Relaxed structures: Fd-3m YPt2(111) on Fm-3m Li3Sb(111)

3 cells of YPt2(111) on 4 of Li3Sb(111), with [11-2] along [10-1]; the film is strained by −1.3% and −1.3% in the plane and +1.1% along its normal. The learned potential PET-MAD placed the film on the substrate, for up to three pairs of terminations. DFT then relaxed up to 6 Å on each side of the interface, with the rest of the substrate held and the rest of the film rigid, and the same atoms of each slab alone.

The interface (72 Li, 36 Pt, 24 Sb and 18 Y atoms), relaxed in r2SCAN+rVV10:
150
Lattice="-9.2287 0 0 4.6144 -7.9923 0 0 0 50.4" pbc="T T F"
Li 2.293 -4.01 7.665
Li -0.014 -0.013 7.665
Li -2.163 -6.582 8.09
Li -4.47 -2.586 8.09
Li 2.133 -6.767 8.198
Li -0.175 -2.771 8.198
Sb -4.688 -5.374 8.817
Sb -6.995 -1.378 8.817
Sb 0.051 -5.304 9.077
Sb -2.256 -1.308 9.077
Li -2.347 -4.027 9.701
Li -4.654 -0.03 9.701
Li -4.604 -7.988 10.103
Li -6.911 -3.992 10.103
Li 2.213 -6.719 10.904
Li -0.094 -2.723 10.904
Li -2.199 -6.615 10.956
Li -4.506 -2.619 10.956
Li -4.626 -5.342 11.766
Li -6.934 -1.346 11.766
Li 0.023 -5.318 11.865
Li -2.284 -1.322 11.865
Sb -2.307 -3.996 12.772
Sb 2.307 -3.996 12.772
Sb -4.614 0 12.772
Sb 0 0 12.772
Li -2.307 -6.66 13.714
Li 2.307 -6.66 13.714
Li -4.614 -2.664 13.714
Li 0 -2.664 13.714
Li -4.614 -5.328 14.656
Li 0 -5.328 14.656
Li -6.921 -1.332 14.656
Li -2.307 -1.332 14.656
Li -2.307 -3.996 15.598
Li 2.307 -3.996 15.598
Li -4.614 0 15.598
Li 0 0 15.598
Sb -2.307 -6.66 16.54
Sb 2.307 -6.66 16.54
Sb -4.614 -2.664 16.54
Sb 0 -2.664 16.54
Li -4.614 -5.328 17.482
Li 0 -5.328 17.482
Li -6.921 -1.332 17.482
Li -2.307 -1.332 17.482
Li -2.307 -3.996 18.424
Li 2.307 -3.996 18.424
Li -4.614 0 18.424
Li 0 0 18.424
Li -2.307 -6.66 19.366
Li 2.307 -6.66 19.366
Li -4.614 -2.664 19.366
Li 0 -2.664 19.366
Sb -4.614 -5.328 20.307
Sb 0 -5.328 20.307
Sb -6.921 -1.332 20.307
Sb -2.307 -1.332 20.307
Li -2.307 -3.996 21.249
Li 2.307 -3.996 21.249
Li -4.614 0 21.249
Li 0 0 21.249
Li -2.307 -6.66 22.191
Li 2.307 -6.66 22.191
Li -4.614 -2.664 22.191
Li 0 -2.664 22.191
Li -4.614 -5.328 23.133
Li 0 -5.328 23.133
Li -6.921 -1.332 23.133
Li -2.307 -1.332 23.133
Sb -2.313 -3.995 24.01
Sb -0.012 -7.983 24.061
Sb -6.92 -3.991 24.066
Sb -0.008 -0.005 24.057
Li -2.331 -6.626 24.922
Li -4.593 -2.663 24.922
Li -0.036 -2.679 24.923
Li 2.297 -6.657 24.972
Li -6.937 -1.327 25.932
Li -4.641 -5.32 26.235
Li -0.006 -5.319 26.235
Li -2.328 -1.318 26.258
Li -2.321 -3.995 26.741
Li -6.931 -3.939 26.884
Li -9.209 -0.024 26.868
Li -4.68 -0.003 26.872
Sb -2.362 -6.644 27.673
Sb -0.021 -2.679 27.676
Sb -4.606 -2.633 27.677
Sb 2.287 -6.651 27.782
Li -4.16 -6.603 29.539
Li -0.52 -6.594 29.464
Li -5.538 -4.198 29.49
Li -3.725 -1.057 29.543
Li -0.96 -1.077 29.463
Li 0.86 -4.185 29.58
Y -6.947 -1.282 29.841
Y -2.352 -3.955 30.005
Y 2.281 -6.617 30.679
Pt -4.674 -2.636 31.643
Pt -0.071 -7.962 31.695
Pt -2.329 -6.646 31.684
Pt -4.603 -5.256 31.713
Pt -0.104 -5.283 31.698
Pt -6.945 -3.936 31.727
Pt -0.035 -2.616 31.679
Pt -2.329 -1.354 31.707
Pt -0.008 -0.007 31.679
Y -6.963 -1.317 33.225
Y -2.359 -3.97 33.32
Y 2.248 -6.643 33.649
Pt -3.941 -6.656 33.906
Pt 0.718 -4.019 33.911
Pt -3.884 -1.291 33.903
Y -0.901 -6.658 34.487
Y -5.413 -3.914 34.487
Y -0.77 -1.365 34.482
Pt -3.138 -7.986 36.143
Pt 1.478 -7.987 36.139
Pt 3.785 -6.652 36.141
Pt -3.136 -5.323 36.139
Pt 1.476 -5.322 36.143
Pt -0.83 -3.988 36.141
Pt -3.138 -2.658 36.143
Pt 1.478 -2.659 36.139
Pt -5.444 -1.324 36.141
Y -0.831 -6.654 37.772
Y -5.445 -3.99 37.772
Y -0.831 -1.326 37.772
Pt 2.245 -6.658 38.34
Pt -2.369 -3.994 38.34
Pt -6.984 -1.33 38.34
Y -3.911 -6.656 38.88
Y 0.703 -3.992 38.88
Y -3.911 -1.327 38.88
Pt -1.77 -7.872 40.515
Pt 3.187 -7.894 40.524
Pt 0.69 -6.849 40.51
Pt -1.427 -5.229 40.524
Pt 2.844 -5.207 40.515
Pt -3.924 -4.185 40.51
Pt -6.042 -2.565 40.524
Pt -1.77 -2.543 40.515
Pt 0.69 -1.521 40.51
Y -3.916 -6.659 42.232
Y 0.699 -3.995 42.232
Y -3.916 -1.331 42.232
Pt -0.82 -6.654 42.776
Pt -5.434 -3.99 42.776
Pt -0.82 -1.326 42.776

The strained slab of Fd-3m YPt2(111) alone (36 Pt and 18 Y atoms), relaxed in r2SCAN+rVV10:
54
Lattice="-9.2287 0 0 4.6144 -7.9923 0 0 0 25.6" pbc="T T F"
Y 2.274 -6.585 6.579
Y -2.34 -3.921 6.58
Y -6.955 -1.256 6.579
Pt 0.123 -7.807 8.007
Pt 4.379 -7.845 7.974
Pt -2.327 -6.801 8.021
Pt -0.235 -5.181 7.974
Pt -4.491 -5.143 8.007
Pt 2.288 -4.137 8.021
Pt -4.849 -2.517 7.974
Pt 0.123 -2.479 8.007
Pt -2.327 -1.473 8.021
Y 2.27 -6.623 9.726
Y -2.345 -3.958 9.727
Y -6.959 -1.294 9.727
Pt -3.909 -6.638 10.181
Pt 0.706 -3.974 10.181
Pt -3.909 -1.31 10.181
Y -0.811 -6.62 10.761
Y -5.426 -3.957 10.761
Y -0.811 -1.292 10.761
Pt -3.127 -7.962 12.42
Pt 1.49 -7.963 12.416
Pt 3.796 -6.628 12.418
Pt -3.125 -5.299 12.416
Pt 1.487 -5.298 12.42
Pt -0.818 -3.964 12.418
Pt -3.127 -2.634 12.42
Pt 1.49 -2.635 12.416
Pt -5.433 -1.3 12.418
Y -0.82 -6.63 14.049
Y -5.434 -3.966 14.049
Y -0.82 -1.302 14.049
Pt 2.256 -6.634 14.617
Pt -2.358 -3.97 14.617
Pt -6.972 -1.306 14.617
Y -3.9 -6.632 15.157
Y 0.714 -3.968 15.157
Y -3.9 -1.304 15.157
Pt 3.198 -7.87 16.801
Pt -1.759 -7.848 16.792
Pt 0.701 -6.825 16.787
Pt -1.416 -5.205 16.801
Pt 2.856 -5.184 16.792
Pt -3.913 -4.161 16.787
Pt -6.03 -2.541 16.801
Pt -1.759 -2.519 16.792
Pt 0.701 -1.497 16.787
Y -3.904 -6.635 18.509
Y 0.71 -3.971 18.509
Y -3.905 -1.307 18.509
Pt -0.808 -6.63 19.053
Pt -5.423 -3.966 19.053
Pt -0.808 -1.302 19.053

The interface (72 Li, 36 Pt, 24 Sb and 18 Y atoms), relaxed in r2SCAN+rVV10:
150
Lattice="-9.2287 0 0 4.6144 -7.9923 0 0 0 48" pbc="T T F"
Li 2.293 -4.01 6.622
Li -0.014 -0.013 6.622
Li -2.163 -6.582 7.047
Li -4.47 -2.586 7.047
Li 2.133 -6.767 7.155
Li -0.175 -2.771 7.155
Sb -4.688 -5.374 7.774
Sb -6.995 -1.378 7.774
Sb 0.051 -5.304 8.034
Sb -2.256 -1.308 8.034
Li -2.347 -4.027 8.659
Li -4.654 -0.03 8.659
Li -4.604 -7.988 9.06
Li -6.911 -3.992 9.06
Li 2.213 -6.719 9.861
Li -2.199 -6.615 9.912
Li -0.094 -2.723 9.861
Li -4.506 -2.619 9.912
Li -4.626 -5.342 10.723
Li -6.934 -1.346 10.723
Li 0.023 -5.318 10.822
Li -2.284 -1.322 10.822
Sb -2.307 -3.996 11.729
Sb 2.307 -3.996 11.729
Sb -4.614 0 11.729
Sb 0 0 11.729
Li -2.307 -6.66 12.671
Li 2.307 -6.66 12.671
Li -4.614 -2.664 12.671
Li 0 -2.664 12.671
Li -4.614 -5.328 13.613
Li 0 -5.328 13.613
Li -6.921 -1.332 13.613
Li -2.307 -1.332 13.613
Li -2.307 -3.996 14.555
Li 2.307 -3.996 14.555
Li -4.614 0 14.555
Li 0 0 14.555
Sb -2.307 -6.66 15.497
Sb 2.307 -6.66 15.497
Sb -4.614 -2.664 15.497
Sb 0 -2.664 15.497
Li -4.614 -5.328 16.439
Li 0 -5.328 16.439
Li -6.921 -1.332 16.439
Li -2.307 -1.332 16.439
Li -2.307 -3.996 17.381
Li 2.307 -3.996 17.381
Li -4.614 0 17.381
Li 0 0 17.381
Li -2.307 -6.66 18.322
Li 2.307 -6.66 18.322
Li -4.614 -2.664 18.322
Li 0 -2.664 18.322
Sb -4.614 -5.328 19.264
Sb 0 -5.328 19.264
Sb -6.921 -1.332 19.264
Sb -2.307 -1.332 19.264
Li -2.307 -3.996 20.206
Li 2.307 -3.996 20.206
Li -4.614 0 20.206
Li 0 0 20.206
Li -2.307 -6.66 21.148
Li 2.307 -6.66 21.148
Li -4.614 -2.664 21.148
Li 0 -2.664 21.148
Li -4.614 -5.328 22.09
Li 0 -5.328 22.09
Li -6.921 -1.332 22.09
Li -2.307 -1.332 22.09
Sb -0.009 -7.963 22.919
Sb -2.288 -4.002 22.921
Sb -4.609 -7.984 23.039
Sb 2.301 -3.99 23.018
Li -4.434 -2.547 23.821
Li 2.289 -6.737 23.881
Li -0.08 -2.622 23.873
Li -2.275 -6.626 23.973
Li -5.15 -4.89 25.056
Li -6.828 -1.996 25.059
Li 0.758 -4.862 25.323
Li -2.121 -1.196 25.471
Li -0.053 -7.836 25.62
Li -2.247 -4.062 25.611
Li -4.326 -7.786 25.806
Sb -4.492 -2.562 26.57
Sb 2.477 -6.535 26.861
Sb 0.192 -2.525 26.897
Sb -2.107 -6.465 26.958
Li -6.697 -3.816 27.59
Li -4.288 -5.145 27.719
Li -6.557 -1.026 27.725
Li -2.235 -2.987 27.949
Li -3.634 -0.448 27.916
Li 0.14 -5.272 28.088
Li -0.42 -0.212 28.397
Pt -2.588 -6.948 29.599
Pt 2.008 -6.866 29.701
Pt -0.338 -2.896 29.712
Pt -2.661 -4.313 30.012
Pt -4.89 -5.66 30.133
Pt 1.942 -4.23 30.066
Pt -7.299 -1.62 30.054
Pt -2.593 -1.512 30.077
Pt -4.913 -0.281 30.069
Y -0.36 -5.613 31.221
Y -4.92 -2.929 31.189
Y -0.345 -0.269 31.435
Pt 2.571 -5.797 32.113
Pt -1.629 -2.993 32.076
Pt -6.678 -0.041 32.067
Y -3.426 -5.524 32.669
Y 1.263 -2.967 32.661
Y -3.473 -0.282 32.663
Pt -5.714 -4.255 34.191
Pt -3.422 -2.901 34.189
Pt -5.728 -1.594 34.177
Pt -1.09 -6.923 34.312
Pt -1.112 -1.581 34.297
Pt 3.518 -6.906 34.351
Pt 1.199 -5.558 34.383
Pt -1.135 -4.252 34.383
Pt -8.018 -0.261 34.373
Y -3.439 -5.61 35.949
Y 1.175 -2.946 35.949
Y -3.439 -0.282 35.949
Pt -0.363 -5.613 36.524
Pt -4.977 -2.949 36.524
Pt -0.363 -0.285 36.524
Y 2.712 -5.61 37.007
Y -1.903 -2.946 37.007
Y -6.517 -0.281 37.007
Pt -4.201 -6.936 38.731
Pt 0.396 -6.942 38.749
Pt -1.908 -5.594 38.736
Pt -4.218 -4.278 38.749
Pt 0.413 -4.272 38.731
Pt -6.522 -2.929 38.736
Pt -4.201 -1.608 38.731
Pt 0.396 -1.614 38.749
Pt -1.908 -0.265 38.736
Y 2.715 -5.608 40.247
Y -1.9 -2.944 40.247
Y -6.514 -0.28 40.247
Pt -3.442 -5.62 41.036
Pt 1.172 -2.956 41.036
Pt -3.442 -0.292 41.036
Y -0.361 -5.606 41.44
Y -4.976 -2.942 41.44
Y -0.361 -0.278 41.44

The strained slab of Fd-3m YPt2(111) alone (36 Pt and 18 Y atoms), relaxed in r2SCAN+rVV10:
54
Lattice="-9.2287 0 0 4.6144 -7.9923 0 0 0 25.6" pbc="T T F"
Pt -2.62 -6.856 7.082
Pt 1.992 -6.892 7.058
Pt -4.898 -5.545 7.079
Pt -2.623 -4.228 7.058
Pt 1.994 -4.192 7.082
Pt -0.283 -2.881 7.079
Pt -7.237 -1.564 7.058
Pt -2.62 -1.528 7.082
Pt -4.898 -0.217 7.079
Y -0.304 -5.545 8.281
Y -4.918 -2.881 8.281
Y -0.304 -0.217 8.281
Pt 2.758 -5.575 9.199
Pt -1.856 -2.911 9.199
Pt -6.471 -0.247 9.199
Y -3.379 -5.541 9.735
Y 1.236 -2.877 9.735
Y -3.379 -0.213 9.735
Pt -1.063 -6.864 11.36
Pt 3.541 -6.862 11.419
Pt 1.243 -5.526 11.411
Pt -5.678 -4.2 11.36
Pt -1.074 -4.197 11.419
Pt -3.372 -2.862 11.411
Pt -5.688 -1.533 11.419
Pt -1.063 -1.536 11.36
Pt -7.986 -0.198 11.411
Y -3.393 -5.569 13.031
Y 1.222 -2.905 13.031
Y -3.393 -0.241 13.031
Pt -0.317 -5.572 13.606
Pt -4.931 -2.908 13.606
Pt -0.317 -0.243 13.606
Y 2.758 -5.568 14.089
Y -1.856 -2.904 14.089
Y -6.471 -0.24 14.089
Pt -4.155 -6.894 15.813
Pt 0.443 -6.901 15.831
Pt -1.862 -5.552 15.818
Pt -4.172 -4.237 15.831
Pt 0.46 -4.23 15.813
Pt -6.476 -2.888 15.818
Pt -4.155 -1.566 15.813
Pt 0.443 -1.573 15.831
Pt -1.862 -0.224 15.818
Y 2.761 -5.567 17.329
Y -1.854 -2.903 17.329
Y -6.468 -0.239 17.329
Pt -3.396 -5.579 18.118
Pt 1.218 -2.915 18.118
Pt -3.396 -0.251 18.118
Y -0.315 -5.565 18.521
Y -4.929 -2.901 18.521
Y -0.315 -0.237 18.521

The interface (72 Li, 36 Pt, 24 Sb and 18 Y atoms), relaxed in r2SCAN+rVV10:
150
Lattice="-9.2287 0 0 4.6144 -7.9923 0 0 0 48" pbc="T T F"
Li 2.293 -4.01 6.77
Li -0.014 -0.013 6.77
Li -2.163 -6.582 7.194
Li -4.47 -2.586 7.194
Li 2.133 -6.767 7.303
Li -0.175 -2.771 7.303
Sb -4.688 -5.374 7.922
Sb -6.995 -1.378 7.922
Sb 0.051 -5.304 8.181
Sb -2.256 -1.308 8.181
Li -2.347 -4.027 8.806
Li -4.654 -0.03 8.806
Li -4.604 -7.988 9.208
Li -6.911 -3.992 9.208
Li 2.213 -6.719 10.009
Li -0.094 -2.723 10.009
Li -2.199 -6.615 10.06
Li -4.506 -2.619 10.06
Li -4.626 -5.342 10.871
Li -6.934 -1.346 10.871
Li 0.023 -5.318 10.97
Li -2.284 -1.322 10.97
Sb -2.307 -3.996 11.877
Sb 2.307 -3.996 11.877
Sb -4.614 0 11.877
Sb 0 0 11.877
Li -2.307 -6.66 12.819
Li 2.307 -6.66 12.819
Li -4.614 -2.664 12.819
Li 0 -2.664 12.819
Li -4.614 -5.328 13.761
Li 0 -5.328 13.761
Li -6.921 -1.332 13.761
Li -2.307 -1.332 13.761
Li -2.307 -3.996 14.703
Li 2.307 -3.996 14.703
Li -4.614 0 14.703
Li 0 0 14.703
Sb -2.307 -6.66 15.645
Sb 2.307 -6.66 15.645
Sb -4.614 -2.664 15.645
Sb 0 -2.664 15.645
Li -4.614 -5.328 16.587
Li 0 -5.328 16.587
Li -6.921 -1.332 16.587
Li -2.307 -1.332 16.587
Li -2.307 -3.996 17.529
Li 2.307 -3.996 17.529
Li -4.614 0 17.529
Li 0 0 17.529
Li -2.307 -6.66 18.47
Li 2.307 -6.66 18.47
Li -4.614 -2.664 18.47
Li 0 -2.664 18.47
Sb -4.614 -5.328 19.412
Sb 0 -5.328 19.412
Sb -6.921 -1.332 19.412
Sb -2.307 -1.332 19.412
Li -2.307 -3.996 20.354
Li 2.307 -3.996 20.354
Li -4.614 0 20.354
Li 0 0 20.354
Li -2.307 -6.66 21.296
Li 2.307 -6.66 21.296
Li -4.614 -2.664 21.296
Li 0 -2.664 21.296
Li -4.614 -5.328 22.238
Li 0 -5.328 22.238
Li -6.921 -1.332 22.238
Li -2.307 -1.332 22.238
Sb 0 -7.936 23.067
Sb -2.256 -4.02 23.071
Sb 2.299 -3.987 23.288
Sb -0.067 -0.019 23.288
Li -4.481 -2.587 24.039
Li -2.454 -6.744 24.131
Li 2.281 -6.632 24.077
Li 0.017 -2.653 24.139
Li -0.258 -5.468 24.635
Li -2.176 -1.216 25.046
Li -5.299 -4.869 25.509
Li -6.784 -2.225 25.573
Li -2.422 -4.145 25.683
Li -4.808 0.001 25.688
Li -4.061 -7.708 26.378
Li 0.951 -4.82 26.792
Sb -4.03 -2.331 26.8
Sb -1.528 -6.201 27.345
Sb 3.077 -6.277 27.844
Sb 0.776 -2.232 27.87
Li -3.851 -4.897 28.033
Li -1.634 -1.003 27.998
Li 0.725 -7.585 28.097
Li -6.1 -3.588 28.135
Li -1.553 -3.563 28.061
Li -6.114 -0.857 28.053
Y -3.802 -7.572 29.86
Y 0.764 -4.94 29.945
Y -3.864 -2.246 30.011
Pt -0.721 -7.683 30.237
Pt -5.315 -4.895 30.22
Pt -0.866 -2.276 30.187
Y 2.35 -7.579 31.052
Y -2.326 -4.886 31.113
Y -6.93 -2.248 31.08
Pt -2.315 -7.582 32.509
Pt -4.619 -6.266 32.541
Pt -0.018 -6.247 32.517
Pt 2.301 -4.948 32.507
Pt 0.014 -3.586 32.526
Pt 0.009 -0.929 32.493
Pt -4.639 -3.604 32.567
Pt -2.291 -2.257 32.552
Pt -4.619 -0.904 32.611
Y 2.319 -7.592 34.274
Y -2.295 -4.953 34.29
Y -6.929 -2.275 34.276
Pt -3.832 -7.612 34.765
Pt 0.784 -4.934 34.765
Pt -3.817 -2.283 34.769
Y -0.762 -7.606 35.312
Y -5.377 -4.942 35.312
Y -0.762 -2.278 35.312
Pt 3.854 -7.602 36.968
Pt -3.067 -6.273 36.967
Pt 1.546 -6.272 36.97
Pt -0.76 -4.938 36.968
Pt -3.069 -3.608 36.97
Pt 1.548 -3.609 36.967
Pt -5.375 -2.274 36.968
Pt -7.683 -0.944 36.97
Pt -3.066 -0.944 36.967
Y -0.757 -7.606 38.67
Y -5.372 -4.942 38.67
Y -0.757 -2.278 38.67
Pt 2.315 -7.609 39.139
Pt -2.299 -4.945 39.139
Pt -6.913 -2.281 39.139
Y -3.836 -7.605 40.135
Y 0.778 -4.941 40.135
Y -3.836 -2.277 40.135
Pt 0.754 -7.603 41.289
Pt -1.517 -6.291 41.293
Pt 3.097 -6.25 41.287
Pt -3.86 -4.939 41.289
Pt -6.132 -3.627 41.293
Pt -1.517 -3.586 41.287
Pt 0.754 -2.275 41.289
Pt -1.517 -0.963 41.293
Pt -6.132 -0.922 41.287

The strained slab of Fd-3m YPt2(111) alone (36 Pt and 18 Y atoms), relaxed in r2SCAN+rVV10:
54
Lattice="-9.2287 0 0 4.6144 -7.9923 0 0 0 25.6" pbc="T T F"
Y -3.839 -7.521 7.048
Y 0.773 -4.861 7.042
Y -3.841 -2.194 7.049
Pt -0.66 -7.55 7.504
Pt -5.271 -4.89 7.504
Pt -0.658 -2.235 7.504
Y 2.29 -7.524 8.303
Y -2.322 -4.861 8.302
Y -6.94 -2.2 8.302
Pt -2.372 -7.486 9.667
Pt 2.242 -4.822 9.666
Pt -2.371 -2.157 9.668
Pt -4.727 -6.244 9.845
Pt -0.008 -6.247 9.827
Pt -4.622 -3.583 9.824
Pt -0.112 -3.58 9.847
Pt -4.727 -0.916 9.841
Pt -0.008 -0.918 9.82
Y 2.311 -7.573 11.516
Y -2.304 -4.909 11.517
Y -6.918 -2.244 11.517
Pt -3.778 -7.569 12.01
Pt 0.839 -4.903 12.011
Pt -3.778 -2.238 12.01
Y -0.746 -7.575 12.56
Y -5.36 -4.91 12.56
Y -0.746 -2.246 12.56
Pt 3.871 -7.571 14.216
Pt -3.05 -6.241 14.215
Pt 1.562 -6.241 14.218
Pt -0.744 -4.907 14.216
Pt -3.052 -3.577 14.218
Pt 1.565 -3.577 14.215
Pt -5.358 -2.243 14.216
Pt -7.666 -0.913 14.218
Pt -3.05 -0.913 14.215
Y -0.74 -7.575 15.919
Y -5.355 -4.911 15.919
Y -0.74 -2.247 15.919
Pt 2.332 -7.577 16.387
Pt -2.282 -4.913 16.387
Pt -6.897 -2.249 16.387
Y -3.819 -7.574 17.383
Y 0.795 -4.91 17.383
Y -3.819 -2.246 17.383
Pt 0.771 -7.572 18.537
Pt -1.5 -6.26 18.541
Pt 3.114 -6.219 18.535
Pt -3.843 -4.908 18.537
Pt -6.115 -3.596 18.541
Pt -1.5 -3.554 18.535
Pt 0.771 -2.244 18.537
Pt -6.115 -0.89 18.535
Pt -1.5 -0.932 18.541
